Relaxed point defects in Ca2BiVO6 (Cmc21)

Each is one defect in a periodic cell, named by the atoms that it adds and removes. Nearby atoms may have rearranged, and its site needn't be the most stable one. Unless it was free, the lattice is the bulk crystal's, which may come from another functional.

One O vacancy (Bi8Ca16O47V8), loosely relaxed in r2SCAN:
79
Lattice="-8.8777 0 5.5444 -8.8777 0 -5.5444 0 -11.9367 0" pbc="T T T"
Bi -8.891 -7.059 -5.459
O -7.436 -6.012 -4.11
O -10.16 -5.923 -4.104
O -8.789 -2.148 -4.095
O -9.053 -11.299 -3.782
O -7.549 -9.065 -3.728
O -10.327 -8.912 -3.701
O -11.85 -2.912 -3.651
V -8.972 -9.749 -3.045
Ca -6.249 -7.408 -2.801
Ca -11.683 -7.161 -2.813
Ca -10.519 -1.17 -2.773
Bi -13.329 -10.853 -2.673
Bi -4.473 -10.858 -2.689
Ca -7.03 -1.406 -2.736
Bi -8.807 -5.002 -2.566
O -3.055 -11.925 -1.356
O -5.76 -0.1 -1.352
O -11.93 -0.022 -1.351
O -8.953 -9.768 -1.32
O -10.403 -6.006 -1.348
O -13.251 -3.782 -1.289
O -4.314 -3.795 -1.274
O -14.633 -0.082 -1.347
O -12.031 -8.891 -0.982
O -13.508 -6.615 -1.019
O -4.826 -6.588 -1.002
O -8.698 -0.671 -1.004
O -14.79 -8.994 -0.927
O -5.924 -9.03 -0.933
O -3.16 -8.777 -0.946
O -7.42 -3.07 -0.892
O -16.272 -3 -0.909
O -10.199 -2.915 -0.897
V -13.426 -8.169 -0.286
V -4.609 -8.141 -0.274
V -8.779 -2.219 -0.247
Ca -16.096 -10.773 -0.007
Ca -7.224 -10.78 -0.005
Ca -10.719 -10.548 0.031
Ca -1.855 -10.51 0.016
Bi -8.87 -7.02 -0.038
Ca -14.995 -4.783 0.006
Ca -6.025 -4.701 0.083
Ca -11.504 -4.605 0.051
Ca -2.514 -4.551 0.081
Bi -13.281 -1.098 0.086
Bi -4.387 -1.062 0.1
O -7.462 -5.909 1.348
O -11.985 -11.859 1.42
O -5.8 -11.908 1.415
O -3.087 -11.828 1.421
O -13.383 -8.163 1.445
O -4.567 -8.144 1.449
O -10.165 -5.897 1.393
O -14.691 -0.003 1.418
O -8.794 -2.188 1.477
O -9.008 -11.313 1.771
O -7.601 -9.006 1.808
O -13.122 -5.347 1.8
O -4.244 -5.293 1.758
O -5.732 -3.045 1.84
O -10.385 -8.985 1.891
O -14.617 -3.096 1.868
O -11.852 -2.955 1.882
V -8.981 -9.751 2.509
V -13.198 -3.791 2.543
V -4.324 -3.751 2.534
Ca -11.614 -7.155 2.733
Ca -6.315 -7.338 2.784
Bi -8.854 -4.878 2.831
Ca -7.041 -1.346 2.797
Ca -10.535 -1.173 2.774
O -8.946 -9.748 4.237
O -10.259 -5.976 4.187
O -7.552 -6.033 4.178
O -8.697 -0.626 4.527
O -10.175 -2.883 4.592
V -8.762 -2.178 5.275

One O vacancy (Bi8Ca16O47V8, charge +1, atomic moments summing to 0.6 μB), loosely relaxed in r2SCAN:
79
Lattice="-8.8777 0 5.5444 -8.8777 0 -5.5444 0 -11.9367 0" pbc="T T T"
Bi -8.911 -7.052 -5.441
O -10.184 -5.837 -4.099
O -8.807 -2.242 -4.085
O -7.476 -5.991 -4.045
O -9.052 -11.297 -3.779
O -7.547 -9.059 -3.735
O -10.307 -8.886 -3.715
O -11.846 -2.936 -3.643
V -8.968 -9.744 -3.048
Ca -6.225 -7.433 -2.808
Ca -11.654 -7.166 -2.789
Ca -7.041 -1.393 -2.754
Ca -10.529 -1.169 -2.787
Bi -4.482 -10.862 -2.703
Bi -13.334 -10.846 -2.683
Bi -8.864 -4.902 -2.641
O -3.062 -11.927 -1.364
O -14.646 -0.077 -1.359
O -5.767 -0.107 -1.365
O -11.942 -0.037 -1.366
O -8.948 -9.753 -1.322
O -10.241 -6.044 -1.33
O -13.243 -3.791 -1.273
O -4.337 -3.787 -1.289
O -11.99 -8.885 -0.97
O -13.443 -6.602 -1.004
O -4.836 -6.587 -0.992
O -8.727 -0.689 -1.013
O -14.765 -8.962 -0.93
O -5.916 -9.03 -0.923
O -3.155 -8.766 -0.945
O -7.412 -3.076 -0.898
O -10.169 -2.989 -0.95
V -13.389 -8.166 -0.281
V -4.604 -8.139 -0.261
V -8.784 -2.242 -0.264
Ca -16.087 -10.753 -0.02
Ca -7.214 -10.791 -0.024
Ca -10.709 -10.594 0.01
Ca -1.854 -10.519 0.007
Ca -14.989 -4.773 0.028
Ca -11.5 -4.64 0.046
Bi -8.932 -7.106 0.149
Ca -6.017 -4.674 0.105
Ca -2.562 -4.525 0.059
Bi -13.297 -1.094 0.077
Bi -4.392 -1.07 0.087
O -7.497 -5.911 1.331
O -14.703 -11.932 1.406
O -11.989 -11.865 1.413
O -5.801 -11.908 1.405
O -3.092 -11.83 1.41
O -10.202 -5.953 1.44
O -13.365 -8.171 1.45
O -4.54 -8.135 1.46
O -8.815 -2.206 1.46
O -9.002 -11.288 1.771
O -7.564 -8.981 1.804
O -10.301 -8.893 1.792
O -13.152 -5.357 1.799
O -4.274 -5.3 1.78
O -14.622 -3.089 1.845
O -11.848 -2.986 1.862
O -5.736 -3.041 1.861
V -8.954 -9.721 2.489
V -13.211 -3.793 2.527
V -4.33 -3.753 2.55
Ca -6.268 -7.305 2.798
Ca -11.649 -7.171 2.781
Ca -7.056 -1.335 2.785
Ca -10.553 -1.183 2.765
Bi -8.872 -4.865 2.881
O -8.956 -9.704 4.215
O -10.267 -5.971 4.213
O -7.557 -6.031 4.2
O -7.418 -3.021 4.614
O -10.172 -2.9 4.561
O -8.707 -0.63 4.56
V -8.772 -2.195 5.275

One O vacancy (Bi8Ca16O47V8, charge +2), loosely relaxed in HSE06:
79
Lattice="-8.8777 0 5.5444 -8.8777 0 -5.5444 0 -11.9367 0" pbc="T T T"
Bi -8.896 -7.041 -5.405
O -10.303 -5.831 -4.152
O -8.879 -2.269 -4.115
O -7.586 -5.887 -3.878
O -8.899 -11.298 -3.754
O -7.467 -9.002 -3.71
O -10.206 -8.925 -3.741
O -11.856 -3.07 -3.626
V -8.864 -9.742 -3.055
Ca -6.098 -7.344 -2.86
Bi -9.085 -4.695 -2.83
Ca -7.115 -1.286 -2.803
Ca -10.603 -1.217 -2.797
Bi -13.314 -10.857 -2.712
Bi -4.442 -10.888 -2.72
Ca -11.515 -7.272 -2.748
O -9.912 -6.048 -1.353
O -5.776 -0.08 -1.387
O -14.662 -0.036 -1.385
O -11.964 -0.048 -1.384
O -3.076 -0.04 -1.384
O -8.885 -9.753 -1.342
O -13.312 -3.802 -1.267
O -4.488 -3.766 -1.313
O -13.189 -6.594 -0.98
O -4.595 -6.573 -0.99
O -7.581 -3.161 -0.975
O -8.816 -0.724 -0.994
O -14.644 -8.872 -0.939
O -11.869 -8.914 -0.929
O -5.886 -8.89 -0.905
O -3.12 -8.855 -0.911
O -10.298 -2.978 -0.935
V -13.249 -8.155 -0.28
V -8.887 -2.278 -0.285
V -4.511 -8.123 -0.246
Ca -10.625 -10.703 -0.02
Ca -7.127 -10.704 -0.039
Ca -15.982 -10.649 -0.022
Ca -1.772 -10.629 -0.022
Ca -11.568 -4.716 0.031
Ca -2.741 -4.653 -0.041
Bi -13.319 -1.073 0.048
Ca -15.078 -4.665 0.07
Bi -4.413 -1.05 0.067
Ca -6.123 -4.537 0.175
Bi -9.017 -7.209 0.312
O -7.559 -5.937 1.289
O -14.669 -11.894 1.383
O -11.969 -11.903 1.393
O -5.776 -11.872 1.383
O -3.077 -11.864 1.391
O -13.271 -8.173 1.441
O -8.863 -2.261 1.428
O -4.441 -8.099 1.464
O -10.283 -5.993 1.465
O -8.876 -11.279 1.811
O -10.184 -8.889 1.785
O -13.373 -5.357 1.815
O -4.487 -5.293 1.824
O -14.685 -3.014 1.827
O -7.48 -8.959 1.863
O -11.922 -3.089 1.867
O -5.75 -2.953 1.885
V -8.851 -9.724 2.51
V -13.333 -3.793 2.513
V -4.398 -3.756 2.567
Ca -10.635 -1.291 2.749
Ca -11.605 -7.273 2.843
Ca -6.152 -7.203 2.788
Ca -7.126 -1.245 2.751
Bi -8.898 -4.892 2.914
O -8.885 -9.684 4.221
O -10.227 -6.04 4.219
O -7.533 -6.013 4.242
O -10.235 -3.001 4.563
O -7.511 -2.996 4.582
O -8.87 -0.663 4.56
V -8.874 -2.219 5.247

One O vacancy (Bi8Ca16O47V8, charge +1, atomic moments summing to 0.6 μB), relaxed in HSE06:
79
Lattice="-8.8777 0 5.5444 -8.8777 0 -5.5444 0 -11.9367 0" pbc="T T T"
Bi -8.902 -7.034 -5.441
O -7.471 -5.995 -4.057
O -10.169 -5.838 -4.099
O -8.807 -2.222 -4.1
O -9.05 -11.281 -3.778
O -7.552 -9.06 -3.719
O -10.296 -8.887 -3.704
O -11.867 -2.93 -3.636
V -8.967 -9.743 -3.05
Ca -6.219 -7.437 -2.822
Ca -11.639 -7.171 -2.789
Ca -7.037 -1.397 -2.758
Ca -10.539 -1.174 -2.79
Bi -13.334 -10.864 -2.69
Bi -4.482 -10.884 -2.703
Bi -8.848 -4.928 -2.641
O -3.068 -11.932 -1.366
O -14.641 -0.073 -1.363
O -5.762 -0.11 -1.369
O -11.949 -0.032 -1.369
O -8.951 -9.764 -1.335
O -10.228 -6.041 -1.324
O -13.243 -3.8 -1.284
O -4.335 -3.804 -1.298
O -11.995 -8.878 -0.959
O -13.437 -6.611 -1.001
O -4.838 -6.603 -0.997
O -8.727 -0.711 -1.017
O -14.753 -8.955 -0.918
O -5.904 -9.031 -0.91
O -3.163 -8.766 -0.932
O -7.428 -3.086 -0.889
O -10.167 -2.987 -0.931
V -13.386 -8.162 -0.284
V -4.604 -8.138 -0.264
V -8.786 -2.247 -0.266
Ca -7.206 -10.786 -0.029
Ca -16.077 -10.745 -0.024
Ca -10.715 -10.588 0.007
Ca -1.855 -10.52 0.002
Ca -14.997 -4.764 0.025
Ca -11.501 -4.638 0.045
Ca -6.019 -4.669 0.107
Ca -2.556 -4.52 0.064
Bi -13.298 -1.076 0.073
Bi -4.393 -1.052 0.085
Bi -8.946 -7.097 0.163
O -7.511 -5.911 1.318
O -14.696 -11.932 1.402
O -11.995 -11.866 1.409
O -5.796 -11.91 1.403
O -3.098 -11.83 1.404
O -13.358 -8.166 1.438
O -4.54 -8.115 1.446
O -10.204 -5.955 1.446
O -8.814 -2.196 1.446
O -9.002 -11.267 1.768
O -7.565 -8.982 1.821
O -10.286 -8.882 1.801
O -13.155 -5.349 1.803
O -4.274 -5.285 1.782
O -14.619 -3.098 1.866
O -5.739 -3.051 1.881
O -11.862 -2.995 1.874
V -8.951 -9.716 2.484
V -13.214 -3.801 2.529
V -4.335 -3.753 2.549
Ca -6.267 -7.303 2.793
Ca -11.644 -7.176 2.788
Ca -7.053 -1.337 2.784
Ca -10.566 -1.194 2.759
Bi -8.875 -4.88 2.882
O -8.957 -9.711 4.198
O -10.259 -5.967 4.216
O -7.562 -6.028 4.189
O -7.433 -3.019 4.626
O -10.169 -2.893 4.576
O -8.709 -0.64 4.559
V -8.776 -2.19 5.272

One O vacancy (Bi8Ca16O47V8), loosely relaxed in HSE06:
79
Lattice="-8.8777 0 5.5444 -8.8777 0 -5.5444 0 -11.9367 0" pbc="T T T"
Bi -8.887 -7.047 -5.458
O -7.442 -6.008 -4.116
O -10.148 -5.923 -4.108
O -8.79 -2.129 -4.106
O -9.053 -11.28 -3.793
O -7.556 -9.065 -3.708
O -10.317 -8.91 -3.686
O -11.866 -2.908 -3.636
V -8.973 -9.751 -3.047
Ca -6.254 -7.404 -2.809
Ca -11.673 -7.16 -2.815
Ca -10.528 -1.171 -2.774
Bi -13.333 -10.861 -2.674
Bi -4.478 -10.879 -2.694
Ca -7.024 -1.411 -2.736
Bi -8.805 -5.019 -2.563
O -3.063 -11.921 -1.358
O -14.627 -0.083 -1.351
O -5.75 -0.103 -1.354
O -11.942 -0.018 -1.354
O -8.955 -9.791 -1.332
O -10.401 -6 -1.349
O -13.25 -3.794 -1.302
O -4.315 -3.815 -1.283
O -12.036 -8.88 -0.969
O -13.509 -6.626 -1.023
O -4.832 -6.601 -1.006
O -8.692 -0.694 -1.016
O -14.777 -8.991 -0.908
O -5.909 -9.033 -0.92
O -3.165 -8.768 -0.933
O -7.441 -3.087 -0.879
O -16.284 -2.998 -0.893
O -10.201 -2.906 -0.877
V -13.423 -8.162 -0.287
V -4.608 -8.135 -0.278
V -8.782 -2.221 -0.249
Ca -16.087 -10.768 -0.01
Ca -7.213 -10.781 -0.007
Ca -10.73 -10.539 0.031
Ca -1.861 -10.506 0.014
Bi -8.871 -6.997 -0.047
Ca -15.004 -4.779 0.003
Ca -6.032 -4.701 0.086
Ca -11.502 -4.603 0.052
Ca -2.508 -4.549 0.081
Bi -13.281 -1.076 0.087
Bi -4.381 -1.057 0.093
O -7.47 -5.916 1.346
O -11.992 -11.858 1.418
O -5.788 -11.915 1.412
O -3.099 -11.827 1.418
O -13.378 -8.148 1.435
O -4.565 -8.125 1.434
O -10.154 -5.897 1.39
O -14.688 -0.005 1.414
O -8.795 -2.175 1.464
O -9.011 -11.301 1.764
O -7.594 -9.024 1.828
O -13.122 -5.336 1.796
O -4.24 -5.28 1.753
O -10.363 -8.978 1.897
O -14.614 -3.107 1.888
O -5.733 -3.057 1.861
O -11.866 -2.957 1.899
V -8.975 -9.756 2.505
V -13.201 -3.798 2.543
V -4.327 -3.756 2.531
Ca -11.599 -7.159 2.732
Ca -6.32 -7.343 2.783
Bi -8.849 -4.891 2.83
Ca -7.036 -1.35 2.796
Ca -10.547 -1.176 2.771
O -8.948 -9.763 4.224
O -10.247 -5.973 4.185
O -7.557 -6.032 4.175
O -8.698 -0.639 4.521
O -10.172 -2.876 4.61
V -8.765 -2.173 5.274
